Relaxed crystal structures

HfNb2Sn (P42/mmc), relaxed in r2SCAN:
{"group": "P4_2/mmc", "cell": {"a": 5.312, "c": 5.563}, "sites": [["Hf", "2e", 0, 0, 0.25], ["Sn", "2c", 0, 0.5, 0], ["Nb", "4k", 0.2395, 0.5, 0.5]]}

HfNb5AlSn (Pmm2), relaxed in r2SCAN:
{"group": "Pmm2", "cell": {"a": 5.29, "b": 5.241, "c": 5.339}, "sites": [["Al", "1a", 0, 0, 0], ["Sn", "1d", 0.5, 0.5, 0.5041], ["Hf", "1b", 0, 0.5, 0.2496], ["Nb", "1b", 0, 0.5, 0.7559], ["Nb", "2e", 0.2392, 0, 0.509], ["Nb", "2h", 0.5, 0.244, 0.9992]]}

HfMoC2 (P4/mmm), relaxed in r2SCAN:
{"group": "P4/mmm", "cell": {"a": 3.18, "c": 4.471}, "sites": [["Hf", "1a", 0, 0, 0], ["Mo", "1d", 0.5, 0.5, 0.5], ["C", "1b", 0, 0, 0.5], ["C", "1c", 0.5, 0.5, 0]]}

HfNbCN (P4/mmm), relaxed in r2SCAN:
{"group": "P4/mmm", "cell": {"a": 3.207, "c": 4.478}, "sites": [["Hf", "1a", 0, 0, 0], ["Nb", "1d", 0.5, 0.5, 0.5], ["N", "1b", 0, 0, 0.5], ["C", "1c", 0.5, 0.5, 0]]}

HfNbCN (P4/mmm), relaxed in r2SCAN:
{"group": "P4/mmm", "cell": {"a": 3.175, "c": 4.547}, "sites": [["Hf", "1a", 0, 0, 0], ["Nb", "1d", 0.5, 0.5, 0.5], ["C", "1b", 0, 0, 0.5], ["N", "1c", 0.5, 0.5, 0]]}

HfTi3Nb4 (P-4m2), relaxed in PBEsol:
{"group": "P-4m2", "cell": {"a": 4.625, "c": 6.574}, "sites": [["Hf", "1a", 0, 0, 0], ["Nb", "1b", 0.5, 0.5, 0], ["Ti", "1c", 0.5, 0.5, 0.5], ["Nb", "1d", 0, 0, 0.5], ["Ti", "2g", 0, 0.5, 0.2612], ["Nb", "2g", 0, 0.5, 0.7406]]}

HfZr2TiN4 (P4/mmm), relaxed in r2SCAN:
{"group": "P4/mmm", "cell": {"a": 3.185, "c": 8.995}, "sites": [["Ti", "1a", 0, 0, 0], ["Hf", "1b", 0, 0, 0.5], ["Zr", "2h", 0.5, 0.5, 0.2401], ["N", "1c", 0.5, 0.5, 0], ["N", "1d", 0.5, 0.5, 0.5], ["N", "2g", 0, 0, 0.2468]]}

HfTi3Nb2Sb2 (Pmm2), relaxed in PBEsol:
{"group": "Pmm2", "cell": {"a": 5.233, "b": 5.239, "c": 5.252}, "sites": [["Sb", "1a", 0, 0, 0], ["Sb", "1d", 0.5, 0.5, 0.5159], ["Hf", "1b", 0, 0.5, 0.2561], ["Ti", "1b", 0, 0.5, 0.7575], ["Nb", "2e", 0.2504, 0, 0.5036], ["Ti", "2h", 0.5, 0.2501, 1.0113]]}

Hf2V3Si (R-3m), relaxed in r2SCAN:
{"group": "R-3m", "cell": {"a": 5.172, "c": 12.64}, "sites": [["Si", "3a", 0, 0, 0], ["V", "9d", 0.5, 0, 0.5], ["Hf", "6c", 0, 0, 0.3738]]}

HfTi2VCN3 (P4/mmm), relaxed in r2SCAN:
{"group": "P4/mmm", "cell": {"a": 3.054, "c": 8.675}, "sites": [["V", "1a", 0, 0, 0], ["Hf", "1b", 0, 0, 0.5], ["Ti", "2h", 0.5, 0.5, 0.2305], ["C", "1c", 0.5, 0.5, 0], ["N", "1d", 0.5, 0.5, 0.5], ["N", "2g", 0, 0, 0.2456]]}

HfTi2Mo (F-43m), relaxed in PBEsol:
{"group": "F-43m", "cell": {"a": 6.492}, "sites": [["Mo", "4a", 0, 0, 0], ["Ti", "4b", 0.5, 0.5, 0.5], ["Hf", "4c", 0.25, 0.25, 0.25], ["Ti", "4d", 0.75, 0.75, 0.75]]}

GaHf5N8 (F-43m), relaxed in PBEsol:
{"group": "F-43m", "cell": {"a": 8.93}, "sites": [["Ga", "4a", 0, 0, 0], ["Hf", "4c", 0.25, 0.25, 0.25], ["Hf", "16e", 0.6257, 0.6257, 0.6257], ["N", "16e", 0.3833, 0.3833, 0.3833], ["N", "16e", 0.87, 0.87, 0.87]]}

HfNb3C3N (P4/mmm), relaxed in r2SCAN:
{"group": "P4/mmm", "cell": {"a": 3.174, "c": 9.068}, "sites": [["Nb", "1a", 0, 0, 0], ["Hf", "1b", 0, 0, 0.5], ["Nb", "2h", 0.5, 0.5, 0.2367], ["C", "1c", 0.5, 0.5, 0], ["N", "1d", 0.5, 0.5, 0.5], ["C", "2g", 0, 0, 0.2502]]}

HfNb3C3N (P4mm), relaxed in r2SCAN:
{"group": "P4mm", "cell": {"a": 3.183, "c": 8.998}, "sites": [["Hf", "1a", 0, 0, 0], ["N", "1a", 0, 0, 0.2504], ["Nb", "1a", 0, 0, 0.5016], ["C", "1a", 0, 0, 0.7464], ["C", "1b", 0.5, 0.5, 0.0025], ["Nb", "1b", 0.5, 0.5, 0.2525], ["C", "1b", 0.5, 0.5, 0.4994], ["Nb", "1b", 0.5, 0.5, 0.7464]]}

HfTiNb2C2N2 (P4/mmm), relaxed in PBEsol:
{"group": "P4/mmm", "cell": {"a": 3.122, "c": 8.836}, "sites": [["Ti", "1a", 0, 0, 0], ["Hf", "1b", 0, 0, 0.5], ["Nb", "2h", 0.5, 0.5, 0.2389], ["N", "1c", 0.5, 0.5, 0], ["N", "1d", 0.5, 0.5, 0.5], ["C", "2g", 0, 0, 0.2436]]}

HfNb2VC3N (P4/mmm), relaxed in r2SCAN:
{"group": "P4/mmm", "cell": {"a": 3.143, "c": 8.939}, "sites": [["V", "1a", 0, 0, 0], ["Hf", "1b", 0, 0, 0.5], ["Nb", "2h", 0.5, 0.5, 0.2296], ["C", "1c", 0.5, 0.5, 0], ["N", "1d", 0.5, 0.5, 0.5], ["C", "2g", 0, 0, 0.2431]]}

HfNb4C4N (I4/mmm), relaxed in r2SCAN:
{"group": "I4/mmm", "cell": {"a": 3.169, "c": 22.625}, "sites": [["Hf", "2a", 0, 0, 0], ["N", "2b", 0, 0, 0.5], ["C", "4e", 0, 0, 0.101], ["Nb", "4e", 0, 0, 0.2002], ["C", "4e", 0, 0, 0.2994], ["Nb", "4e", 0, 0, 0.396]]}
